Relaxed structures from a DFT study of interstitial H in amorphous Ga-Zn oxide (Ga:Zn = 1:1)

They can include metastable forms and reference structures, such as a clean host or a free molecule. Learned potentials proposed many of the starting structures, and made any amorphous part.

A periodic cell (Ga36HO90Zn36, charge +1), relaxed in HSE06:
163
Lattice="12.7133 0 0 0 12.7133 0 0 0 12.7133" pbc="T T T"
Zn 3.685 8.948 0.006
Zn 2.659 12.152 0.132
O 2.951 1.506 0.202
Ga 4.436 6.029 0.387
Ga 6.92 9.261 0.397
O 9.672 3.508 0.485
O 8.014 10.741 0.533
O 5.226 9.873 0.618
O 12.633 9.001 0.679
Ga 1.414 2.316 0.85
O 2.979 4.961 0.822
O 0.385 6.375 0.818
Zn 4.993 1.77 0.893
O 7.03 2.503 1.136
Zn 12.412 12.252 1.086
O 5.823 12.624 1.06
Ga 7.718 12.466 1.162
O 10.856 11.157 1.288
Ga 6.316 4.126 1.524
O 0.125 1.274 1.555
O 3.028 8.122 1.655
Zn 1.216 7.788 1.822
Zn 9.367 8.197 1.805
O 7.481 8.279 1.844
Zn 9.601 4.776 1.899
Ga 4.975 11.148 1.916
O 3.169 11.467 1.914
O 5.136 6.289 2.144
O 10.306 6.54 2.187
Ga 11.881 9.719 2.247
O 4.784 3.275 2.266
O 1.763 3.093 2.477
O 8.546 -0.001 2.741
Ga 3.099 4.28 2.731
O 7.553 4.884 2.68
O 0.251 11.097 2.683
Zn 6.943 6.747 2.794
Ga 3.835 7.288 3.046
O 10.184 9.447 3.129
Zn 10.024 11.498 3.051
O 12.68 8.233 3.313
Ga 1.917 11.299 3.311
Zn 0.769 1.581 3.429
O 5.912 10.763 3.419
O 2.695 5.926 3.532
O 9.844 3.809 3.59
Ga 11.497 6.793 3.553
O 12.465 5.271 3.817
Ga 5.079 2.499 3.991
O 1.728 0.132 4.225
Ga 8.113 3.832 4.184
O 4.635 0.805 4.291
O 4.596 8.329 4.306
Zn 6.416 9.106 4.273
O 2.169 9.827 4.414
O 3.743 3.616 4.541
Ga 11.459 3.906 4.455
O 7.648 7.552 4.51
Zn 8.671 0.506 4.572
O 6.815 2.601 4.558
O 12.253 2.325 4.682
Zn 9.491 8.576 4.791
Zn 5.758 12.075 4.795
Zn 1.357 5.668 4.88
O 10.432 12.306 4.879
O 10.782 7.214 5.191
Zn 0.537 8.946 5.166
Ga 3.686 9.561 5.348
Zn 3.105 0.389 5.46
Zn 11.104 1.2 5.711
O 8.13 4.845 5.741
O 7.31 12.569 5.821
O 9.151 2.216 5.859
O 4.112 11.316 5.947
Ga 7.481 6.56 6.053
O 0.946 7.166 6.129
Ga 3.015 3.433 6.209
O 6.26 9.559 6.208
O 9.35 9.843 6.178
O 1.46 4.331 6.256
O 11.15 4.464 6.286
Zn 10.956 10.981 6.305
Zn 7.251 1.746 6.394
O 12.65 10.094 6.568
Ga 9.457 3.85 6.707
Zn 11.624 6.407 6.687
Zn 7.741 10.878 6.668
O 2.74 1.712 6.789
O 5.72 6.649 6.8
O 3.553 8.575 6.939
H 4.456 11.243 6.891
Zn 0.039 3.426 7.207
O 4.446 3.875 7.331
Ga 5.405 8.448 7.366
O 11.579 1.891 7.464
O 8.414 7.03 7.513
Ga 2.186 7.418 7.461
Zn 9.037 8.784 7.885
Ga 4.916 5.493 8.007
O 6.778 2.226 8.143
O 10.85 11.89 8.122
Zn 0.886 10.432 8.182
Zn 4.921 2.363 8.425
O 8.983 4.036 8.439
O 3.137 6.075 8.412
Zn 2.107 1.246 8.509
O 8.054 10.375 8.518
O 4.933 11.112 8.451
O 11.749 6.284 8.634
Ga 10.873 0.892 8.804
O 1.26 8.339 8.76
O 1.951 11.928 8.828
O 1.1 3.561 8.937
Zn 7.903 5.733 8.888
O 10.681 8.936 8.933
O 5.784 8.639 9.137
O 3.975 1.038 9.33
Ga 8.155 2.615 9.286
Ga 12.191 7.959 9.27
Ga 6.425 10.426 9.3
O 9.113 1.042 9.489
Ga 2.437 4.685 9.546
O 6.023 5.532 9.497
Ga 10.844 10.67 9.478
Ga 3.693 11.879 9.498
Ga 10.794 5.383 9.998
O 12.619 10.591 10.052
O 11.969 1.033 10.244
O 3.818 3.655 10.243
O 9.168 6.193 10.187
O 11.264 3.622 10.29
Ga 0.172 2.683 10.353
O 1.705 1.532 10.495
Zn 0.671 12.433 10.506
Zn 5.785 7.329 10.579
Zn 2.097 7.632 10.634
O 6.853 11.717 10.591
Ga 8.53 12.452 10.722
O 7.643 3.21 10.918
O 1.774 5.763 10.878
O 9.858 11.224 10.892
Ga 3.479 1.898 11.024
Zn 5.751 3.872 11.003
O 12.61 8.095 11.043
O 3.837 11.898 11.324
Zn 8.898 7.507 11.431
O 2.323 9.304 11.462
O 7.176 8.256 11.607
O 5.242 1.882 11.657
Ga 0.59 9.826 11.735
Zn 5.591 12.624 11.683
O 11.238 5.8 11.771
O 4.247 7.233 11.763
O 0.585 3.489 12.292
Zn 11.244 3.919 12.278
O 0.853 11.628 12.32
O 8.414 0.668 12.358
Ga 8.279 2.529 12.52
Ga 1.388 5.202 12.592
Ga 11.781 7.364 12.565
Zn 9.829 10.364 12.608
O 5.849 4.917 12.658
O 10.096 8.362 12.655

A periodic cell (Ga36HO90Zn36, charge -1), relaxed in r2SCAN:
163
Lattice="12.7133 0 0 0 12.7133 0 0 0 12.7133" pbc="T T T"
Zn 3.665 8.992 0.028
Ga 6.919 9.304 0.249
Zn 2.61 12.235 0.158
O 2.987 1.522 0.296
O 9.645 3.58 0.397
Ga 4.501 6.059 0.399
O 5.236 9.887 0.577
O 8.05 10.719 0.563
O 12.504 9.144 0.708
Zn 4.967 1.787 0.806
O 0.411 6.554 0.85
Ga 1.438 2.376 0.892
O 3.005 5.062 0.861
O 7.015 2.49 1.024
O 5.799 12.617 0.96
Zn 12.367 12.335 1.122
Ga 7.692 12.468 1.096
O 7.51 7.95 1.343
O 10.736 11.341 1.405
Ga 6.418 4.149 1.472
O 0.128 1.342 1.61
O 3.001 8.206 1.691
Zn 9.336 8.223 1.722
Zn 9.551 4.846 1.831
Zn 1.169 8.023 1.841
Ga 4.976 11.165 1.904
O 3.15 11.394 1.884
O 4.825 3.356 2.126
O 10.351 6.595 2.092
O 5.144 6.371 2.157
Ga 11.739 9.851 2.314
O 1.824 3.113 2.554
Ga 3.167 4.318 2.724
O 7.612 4.893 2.672
O 0.215 11.167 2.685
Zn 6.97 6.783 2.757
O 8.237 12.712 2.802
Ga 3.818 7.329 3.058
O 10.02 9.476 3.086
Zn 9.804 11.664 3.181
O 12.574 8.308 3.306
O 6.067 10.727 3.293
Ga 1.892 11.282 3.303
Zn 0.803 1.607 3.485
O 9.956 3.886 3.478
Ga 11.503 6.776 3.509
O 2.752 5.932 3.601
O 5.006 0.691 3.723
Ga 5.2 2.483 3.776
O 12.537 5.289 3.778
Zn 6.72 12.453 3.992
O 1.878 0.177 4.152
Ga 8.291 3.747 4.281
O 4.562 8.381 4.334
O 2.021 9.716 4.315
O 3.923 3.601 4.444
Ga 11.519 3.923 4.417
Zn 6.348 9.202 4.383
O 6.836 2.643 4.505
O 7.597 7.617 4.477
O 12.213 2.28 4.74
Zn 9.478 8.554 4.751
Zn 1.41 5.543 4.913
O 10.521 12.144 4.885
Zn 3.569 0.288 4.98
O 10.804 7.212 5.169
Zn 0.451 8.83 5.166
Ga 3.522 9.573 5.31
Zn 10.727 1.207 5.413
O 9.117 2.392 5.61
O 8.278 4.882 5.745
O 3.92 11.27 5.77
Ga 7.503 6.503 6.003
O 7.035 12.394 5.971
Ga 3.238 3.319 6.103
O 1.585 4.031 6.091
Zn 7.393 1.608 6.15
O 0.926 7.038 6.155
O 9.448 9.748 6.223
Zn 11.088 10.926 6.241
O 11.29 4.471 6.252
O 6.271 9.61 6.322
O 3.57 1.518 6.521
O 12.669 9.928 6.642
Zn 11.643 6.361 6.686
O 5.692 6.596 6.741
Zn 8.061 10.953 6.737
Zn 5.48 11.459 6.802
Ga 9.734 3.643 6.852
O 3.49 8.557 6.914
Zn 0.157 3.048 7.01
H 0.762 1.371 7.278
Ga 5.352 8.37 7.304
O 11.001 2.126 7.361
O 4.463 3.84 7.4
O 8.308 7.049 7.53
Ga 2.167 7.374 7.474
Zn 2.167 0.886 7.823
O 6.799 2.029 7.946
Zn 9.081 8.713 7.909
Ga 4.91 5.462 8.014
O 10.745 11.837 8.032
Zn 4.923 2.028 8.057
Zn 0.954 10.311 8.214
O 8.929 3.989 8.45
O 3.129 6.062 8.419
Ga 10.724 0.864 8.639
O 8.106 10.303 8.587
O 11.666 6.276 8.666
O 5.181 11.237 8.687
O 2.038 11.804 8.743
O 1.238 8.288 8.79
O 1.027 3.669 8.874
Zn 7.911 5.678 8.859
O 10.649 8.925 9.04
O 5.618 8.595 9.085
O 3.7 1.102 9.207
Ga 8.029 2.541 9.196
Ga 12.158 7.922 9.313
O 9.031 0.99 9.466
O 6.019 5.528 9.505
Ga 10.865 10.695 9.463
Ga 3.714 11.921 9.512
Ga 2.361 4.716 9.576
Ga 6.57 10.181 9.566
O 11.991 1.001 9.906
O 12.65 10.651 10.017
Ga 0.127 2.65 10.143
Ga 10.754 5.368 10.077
O 9.11 6.203 10.225
O 11.254 3.606 10.375
O 3.698 3.756 10.4
Zn 0.72 12.51 10.435
Zn 5.758 7.299 10.519
Zn 2.027 7.685 10.689
O 6.912 11.629 10.743
Ga 8.553 12.434 10.749
O 1.534 1.61 10.825
O 7.553 3.153 10.837
Ga 3.353 1.963 10.948
O 1.73 5.837 10.913
O 9.944 11.273 10.921
Zn 5.664 3.845 10.973
O 12.586 8.16 11.079
Zn 8.869 7.727 11.238
O 7.156 8.668 11.206
O 3.781 11.915 11.328
O 5.152 1.845 11.522
O 2.276 9.349 11.514
Zn 5.555 12.615 11.635
O 11.25 5.829 11.813
O 4.324 7.301 11.802
Ga 0.535 9.911 11.758
O 0.791 11.713 12.319
O 8.491 0.681 12.361
Ga 8.294 2.551 12.434
Zn 11.347 3.929 12.371
O 0.58 3.653 12.526
O 5.901 4.954 12.61
Ga 11.731 7.421 12.6
O 10.06 8.444 12.552
Ga 1.395 5.318 12.67
Zn 9.887 10.438 12.658

A periodic cell (Ga36HO90Zn36, charge -1), relaxed in HSE06:
163
Lattice="12.7133 0 0 0 12.7133 0 0 0 12.7133" pbc="T T T"
Zn 3.672 8.962 0.029
Zn 2.617 12.237 0.148
O 2.98 1.522 0.297
Ga 6.922 9.252 0.297
O 9.642 3.564 0.393
Ga 4.497 6.048 0.394
O 8.035 10.704 0.505
O 5.241 9.871 0.569
O 12.523 9.149 0.698
Zn 4.964 1.779 0.809
O 0.423 6.561 0.847
Ga 1.435 2.371 0.901
O 3.006 5.057 0.863
O 5.797 12.599 0.95
O 7.008 2.49 1.013
Zn 12.365 12.327 1.117
Ga 7.689 12.435 1.072
O 10.739 11.318 1.388
Ga 6.416 4.143 1.473
O 7.508 8.032 1.528
O 0.124 1.335 1.608
O 3.01 8.2 1.701
Zn 1.178 8.024 1.842
Zn 9.36 8.197 1.763
Zn 9.547 4.806 1.853
Ga 4.971 11.142 1.889
O 3.151 11.393 1.878
O 4.829 3.354 2.128
O 5.147 6.36 2.15
O 10.333 6.556 2.142
Ga 11.748 9.844 2.301
O 1.838 3.097 2.56
Ga 3.168 4.312 2.718
O 7.606 4.873 2.679
O 0.218 11.158 2.675
Zn 6.966 6.747 2.809
O 8.236 12.681 2.77
Ga 3.826 7.312 3.053
O 10.051 9.478 3.103
Zn 9.812 11.655 3.172
O 12.575 8.299 3.297
O 6.044 10.726 3.292
Ga 1.892 11.272 3.296
Zn 0.788 1.6 3.481
O 9.946 3.863 3.503
Ga 11.51 6.773 3.52
O 2.758 5.922 3.594
O 5.003 0.718 3.721
Ga 5.208 2.502 3.78
O 12.53 5.284 3.797
Zn 6.709 12.461 3.95
O 1.864 0.167 4.138
Ga 8.285 3.759 4.311
O 4.559 8.36 4.336
O 2.026 9.703 4.297
O 3.935 3.617 4.443
Ga 11.509 3.925 4.431
Zn 6.34 9.193 4.378
O 6.835 2.653 4.515
O 7.596 7.617 4.52
O 12.209 2.288 4.744
Zn 9.487 8.542 4.759
Zn 1.416 5.547 4.908
O 10.517 12.152 4.879
Zn 3.553 0.308 4.955
O 10.83 7.22 5.181
Zn 0.459 8.828 5.159
Ga 3.522 9.561 5.295
Zn 10.717 1.215 5.399
O 9.108 2.396 5.626
O 3.9 11.269 5.71
O 8.261 4.899 5.758
O 7.044 12.404 5.926
Ga 7.497 6.516 6.039
Ga 3.251 3.34 6.097
O 1.599 4.04 6.089
Zn 7.381 1.614 6.156
O 0.947 7.043 6.158
O 9.455 9.754 6.213
Zn 11.096 10.935 6.238
O 11.282 4.466 6.263
O 6.25 9.625 6.322
O 3.559 1.537 6.508
O 12.693 9.957 6.617
Zn 11.662 6.352 6.69
Zn 8.086 10.982 6.682
Zn 5.469 11.485 6.704
O 5.689 6.627 6.781
Ga 9.744 3.619 6.873
O 3.494 8.571 6.919
Zn 0.166 3.052 6.992
H 0.727 1.372 7.269
Ga 5.35 8.397 7.33
O 10.993 2.123 7.367
O 4.472 3.863 7.393
Ga 2.175 7.385 7.478
O 8.292 7.071 7.564
Zn 2.154 0.912 7.8
Zn 9.069 8.745 7.911
O 6.781 1.988 7.959
Ga 4.908 5.477 8.032
O 10.756 11.843 8.034
Zn 4.906 2.05 8.054
Zn 0.955 10.326 8.206
O 8.892 3.956 8.436
O 3.126 6.071 8.428
O 8.093 10.361 8.54
Ga 10.72 0.863 8.639
O 5.14 11.345 8.599
O 11.697 6.288 8.673
O 2.019 11.837 8.729
O 1.246 8.3 8.787
O 1.045 3.665 8.87
Zn 7.929 5.671 8.878
O 10.678 8.947 8.989
O 5.63 8.687 9.112
O 3.67 1.145 9.205
Ga 8.013 2.516 9.195
Ga 12.168 7.942 9.305
Ga 6.511 10.329 9.418
O 9.031 0.978 9.468
O 6.021 5.557 9.507
Ga 10.881 10.701 9.459
Ga 3.687 11.976 9.49
Ga 2.359 4.724 9.584
O 11.996 1.005 9.891
O 12.657 10.652 10.019
Ga 0.137 2.645 10.121
Ga 10.813 5.373 10.084
O 9.157 6.15 10.226
O 11.289 3.613 10.377
O 3.698 3.769 10.404
Zn 0.714 12.519 10.444
Zn 5.768 7.334 10.537
Zn 2.039 7.679 10.686
O 6.892 11.636 10.7
Ga 8.549 12.413 10.741
O 1.526 1.628 10.844
O 7.543 3.128 10.835
O 1.716 5.832 10.918
O 9.935 11.25 10.908
Ga 3.343 1.983 10.955
Zn 5.666 3.848 10.987
O 12.582 8.172 11.069
O 3.775 11.919 11.297
Zn 8.878 7.578 11.354
O 7.183 8.452 11.361
O 5.135 1.845 11.525
O 2.279 9.34 11.522
Zn 5.543 12.612 11.634
O 11.269 5.83 11.826
O 4.285 7.272 11.788
Ga 0.552 9.914 11.756
O 8.471 0.666 12.345
O 0.797 11.714 12.313
Ga 8.289 2.536 12.432
Zn 11.348 3.921 12.372
O 0.578 3.659 12.565
O 5.904 4.954 12.618
Ga 11.761 7.427 12.593
O 10.078 8.405 12.601
Zn 9.878 10.405 12.647
Ga 1.395 5.313 12.677

A periodic cell (Ga36HO90Zn36, charge -1), relaxed in r2SCAN:
163
Lattice="12.7133 0 0 0 12.7133 0 0 0 12.7133" pbc="T T T"
Zn 3.687 9.026 0.042
Ga 1.417 5.393 0.059
Ga 6.93 9.34 0.245
Zn 2.602 12.248 0.176
O 2.941 1.555 0.27
O 9.727 3.606 0.256
Ga 4.538 6.095 0.438
O 5.252 9.942 0.579
O 8.052 10.755 0.597
O 12.499 9.194 0.712
Zn 4.942 1.808 0.844
Ga 1.433 2.426 0.941
O 3.038 5.117 0.936
O 0.395 6.621 0.917
O 7.085 2.515 1.041
O 5.792 12.662 1.004
Zn 12.349 12.391 1.149
Ga 7.688 12.511 1.119
O 7.509 7.983 1.34
O 10.732 11.374 1.419
Ga 6.434 4.146 1.486
O 0.118 1.39 1.657
Zn 9.604 4.853 1.71
Zn 9.34 8.231 1.701
O 3.017 8.269 1.715
Zn 1.183 8.116 1.847
Ga 4.974 11.192 1.921
O 3.151 11.457 1.918
O 4.832 3.361 2.144
O 10.369 6.61 2.052
O 5.157 6.404 2.204
Ga 11.74 9.893 2.324
O 1.866 3.112 2.614
O 7.644 4.933 2.633
O 0.228 11.203 2.683
O 8.219 0.024 2.833
Ga 3.173 4.366 2.765
Zn 6.988 6.812 2.756
Ga 3.825 7.375 3.078
O 10.018 9.485 3.075
Zn 9.768 11.658 3.18
O 12.583 8.358 3.32
O 6.051 10.754 3.319
Ga 1.891 11.326 3.332
O 9.945 3.885 3.362
Zn 0.802 1.627 3.512
Ga 11.523 6.812 3.466
O 2.748 5.99 3.622
O 4.973 0.721 3.799
Ga 5.153 2.512 3.81
O 12.534 5.311 3.769
Zn 6.693 12.475 4.014
O 1.84 0.2 4.227
Ga 8.275 3.79 4.197
Ga 11.457 3.962 4.338
O 2.033 9.763 4.339
O 4.57 8.425 4.354
Zn 6.363 9.224 4.395
O 6.792 2.725 4.488
O 3.907 3.658 4.484
O 7.612 7.643 4.478
Zn 9.49 8.567 4.748
O 12.17 2.318 4.758
Zn 1.399 5.618 4.916
O 10.548 12.131 4.856
Zn 3.535 0.329 5.054
O 10.815 7.214 5.136
Zn 0.471 8.867 5.186
Ga 3.541 9.624 5.328
Zn 10.611 1.187 5.41
O 9.071 2.438 5.466
O 8.293 4.905 5.693
O 3.926 11.316 5.817
Ga 7.527 6.524 6
O 7.045 12.424 5.987
Zn 7.368 1.655 6.093
Ga 3.189 3.404 6.144
O 1.55 4.138 6.124
O 11.224 4.464 6.204
O 0.954 7.096 6.182
O 9.449 9.759 6.222
Zn 11.086 10.934 6.246
O 6.287 9.645 6.332
O 3.467 1.595 6.567
Zn 12.7 3.023 6.627
Zn 11.646 6.368 6.652
O 5.727 6.631 6.743
O 12.676 9.957 6.668
Zn 8.066 10.973 6.749
Ga 9.637 3.644 6.792
Zn 5.497 11.49 6.838
O 3.515 8.604 6.923
O 10.742 2.029 7.295
Ga 5.369 8.402 7.313
O 4.425 3.91 7.439
O 8.366 7.046 7.518
Ga 2.204 7.422 7.503
O 6.779 2.079 7.89
Zn 9.082 8.733 7.912
Zn 2.216 0.977 7.974
Ga 4.951 5.519 8.038
O 10.734 11.815 8.036
O 0.7 2.06 8.061
Zn 4.909 2.099 8.066
Zn 0.966 10.387 8.223
O 8.897 3.988 8.422
O 3.235 6.213 8.521
Ga 10.659 0.836 8.65
O 11.759 6.341 8.614
O 8.106 10.318 8.597
O 5.174 11.228 8.713
O 1.276 8.364 8.805
O 2.039 11.872 8.779
Zn 7.954 5.69 8.87
H 1.294 4.17 9.03
O 5.647 8.598 9.093
O 10.637 8.934 9.076
Ga 8.002 2.538 9.167
O 3.805 1.127 9.286
Ga 12.193 7.995 9.296
O 8.95 0.963 9.458
O 6.072 5.558 9.519
Ga 10.856 10.71 9.489
Ga 3.726 11.942 9.55
Ga 6.58 10.187 9.594
Ga 2.479 4.873 9.729
Ga 0.124 2.484 9.767
Ga 10.864 5.438 10.02
O 12.644 10.679 10.036
O 11.787 0.939 10.068
O 11.513 3.703 10.175
O 9.203 6.237 10.187
O 3.762 3.803 10.477
Zn 5.793 7.313 10.533
Zn 0.651 12.562 10.495
O 1.516 1.694 10.726
Zn 2.025 7.799 10.695
O 7.558 3.152 10.821
O 6.891 11.633 10.78
Ga 8.532 12.435 10.774
O 9.905 11.251 10.935
Ga 3.349 2.006 10.99
Zn 5.7 3.853 11.017
O 1.886 5.974 11.077
O 12.608 8.194 11.08
Zn 8.919 7.786 11.166
O 7.198 8.713 11.197
O 3.78 11.935 11.365
O 5.156 1.871 11.594
O 2.282 9.438 11.559
Zn 5.551 12.646 11.665
O 11.348 5.832 11.767
Ga 0.526 9.961 11.784
O 4.426 7.366 11.871
Zn 11.458 3.888 12.219
O 0.772 11.771 12.345
O 8.498 0.693 12.376
Ga 8.326 2.565 12.415
O 10.078 8.455 12.538
O 0.627 3.74 12.641
O 5.921 4.974 12.641
Ga 11.744 7.437 12.595
Zn 9.885 10.454 12.683

A periodic cell (Ga36HO90Zn36, charge -1), relaxed in HSE06:
163
Lattice="12.7133 0 0 0 12.7133 0 0 0 12.7133" pbc="T T T"
Zn 3.694 8.992 0.048
Ga 1.417 5.388 0.061
Zn 2.611 12.251 0.167
O 2.934 1.558 0.267
O 9.723 3.589 0.262
Ga 6.933 9.298 0.273
Ga 4.538 6.081 0.439
O 5.257 9.921 0.576
O 8.043 10.739 0.556
O 12.515 9.197 0.701
Zn 4.943 1.798 0.844
Ga 1.43 2.422 0.946
O 3.037 5.111 0.937
O 0.402 6.624 0.911
O 7.078 2.511 1.032
O 5.791 12.643 0.994
Zn 12.349 12.383 1.143
Ga 7.685 12.481 1.101
O 7.515 8.02 1.449
O 10.735 11.358 1.406
Ga 6.434 4.135 1.491
O 0.115 1.385 1.652
Zn 9.598 4.818 1.737
Zn 9.36 8.207 1.73
O 3.02 8.257 1.727
Zn 1.186 8.112 1.847
Ga 4.971 11.17 1.908
O 3.154 11.452 1.911
O 4.835 3.355 2.146
O 10.35 6.576 2.101
O 5.158 6.394 2.201
Ga 11.746 9.886 2.311
O 1.873 3.102 2.614
O 7.637 4.911 2.646
O 0.23 11.193 2.673
Ga 3.173 4.357 2.76
Zn 6.986 6.783 2.789
O 8.217 12.711 2.807
Ga 3.83 7.358 3.076
O 10.042 9.484 3.082
Zn 9.783 11.662 3.173
O 12.582 8.351 3.312
O 6.034 10.748 3.315
Ga 1.89 11.319 3.322
O 9.935 3.86 3.39
Zn 0.788 1.622 3.507
Ga 11.525 6.813 3.479
O 2.755 5.976 3.619
O 4.971 0.74 3.799
Ga 5.16 2.523 3.814
O 12.524 5.31 3.79
Zn 6.682 12.476 3.982
O 1.832 0.193 4.207
Ga 8.268 3.795 4.226
O 2.037 9.756 4.322
Ga 11.448 3.965 4.353
O 4.563 8.409 4.355
Zn 6.35 9.215 4.394
O 6.792 2.728 4.5
O 3.913 3.663 4.481
O 7.61 7.643 4.505
O 12.171 2.328 4.763
Zn 9.498 8.564 4.752
Zn 1.403 5.621 4.913
O 10.55 12.146 4.852
Zn 3.519 0.343 5.037
O 10.834 7.226 5.149
Zn 0.478 8.868 5.18
Ga 3.537 9.615 5.314
Zn 10.611 1.201 5.407
O 9.06 2.441 5.491
O 8.282 4.918 5.707
O 3.907 11.314 5.771
Ga 7.525 6.536 6.024
O 7.046 12.429 5.953
Zn 7.357 1.656 6.105
Ga 3.202 3.42 6.139
O 1.564 4.144 6.122
O 11.216 4.462 6.215
O 0.971 7.1 6.182
O 9.452 9.77 6.212
Zn 11.089 10.948 6.246
O 6.269 9.656 6.332
O 3.462 1.61 6.557
Zn 12.712 3.036 6.623
O 12.697 9.989 6.642
Zn 11.661 6.363 6.656
Zn 8.072 10.986 6.71
Ga 9.644 3.629 6.81
O 5.727 6.656 6.77
Zn 5.482 11.509 6.766
O 3.517 8.614 6.922
O 10.742 2.027 7.303
Ga 5.364 8.422 7.329
O 4.433 3.932 7.431
O 8.353 7.066 7.539
Ga 2.211 7.432 7.504
O 6.764 2.046 7.906
Zn 9.079 8.759 7.912
Zn 2.205 0.998 7.961
Ga 4.953 5.535 8.05
O 10.75 11.825 8.042
O 0.693 2.082 8.067
Zn 4.895 2.121 8.064
Zn 0.966 10.402 8.212
O 8.867 3.964 8.414
O 3.236 6.225 8.525
O 11.776 6.353 8.621
O 8.091 10.355 8.563
Ga 10.655 0.839 8.654
O 5.146 11.311 8.651
O 1.281 8.374 8.798
O 2.03 11.896 8.762
Zn 7.97 5.688 8.881
H 1.314 4.183 9.007
O 10.671 8.96 9.022
O 5.641 8.671 9.112
Ga 7.988 2.519 9.171
O 3.783 1.159 9.285
Ga 12.201 8.011 9.286
O 8.948 0.954 9.461
O 6.075 5.588 9.517
Ga 6.53 10.293 9.486
Ga 10.874 10.718 9.487
Ga 3.706 11.984 9.531
Ga 2.485 4.883 9.735
Ga 0.124 2.485 9.77
Ga 10.904 5.444 10.026
O 12.656 10.684 10.039
O 11.785 0.948 10.066
O 11.533 3.712 10.181
O 9.235 6.199 10.19
O 3.765 3.812 10.481
Zn 5.804 7.347 10.545
Zn 0.643 12.572 10.502
O 1.512 1.708 10.732
Zn 2.027 7.797 10.686
O 7.552 3.132 10.824
O 6.879 11.629 10.751
Ga 8.53 12.416 10.767
O 9.903 11.237 10.924
Ga 3.342 2.021 10.994
Zn 5.702 3.851 11.035
O 1.873 5.971 11.078
O 12.606 8.207 11.066
Zn 8.912 7.669 11.268
O 7.219 8.57 11.294
O 3.776 11.935 11.339
O 5.143 1.866 11.595
O 2.287 9.424 11.57
Zn 5.543 12.64 11.663
O 11.36 5.836 11.775
Ga 0.545 9.966 11.781
O 4.401 7.336 11.864
Zn 11.453 3.888 12.221
O 0.779 11.772 12.34
O 8.48 0.678 12.363
Ga 8.324 2.551 12.415
Ga 11.771 7.444 12.583
O 10.096 8.425 12.574
O 0.621 3.742 12.665
O 5.926 4.969 12.655
Zn 9.879 10.432 12.673
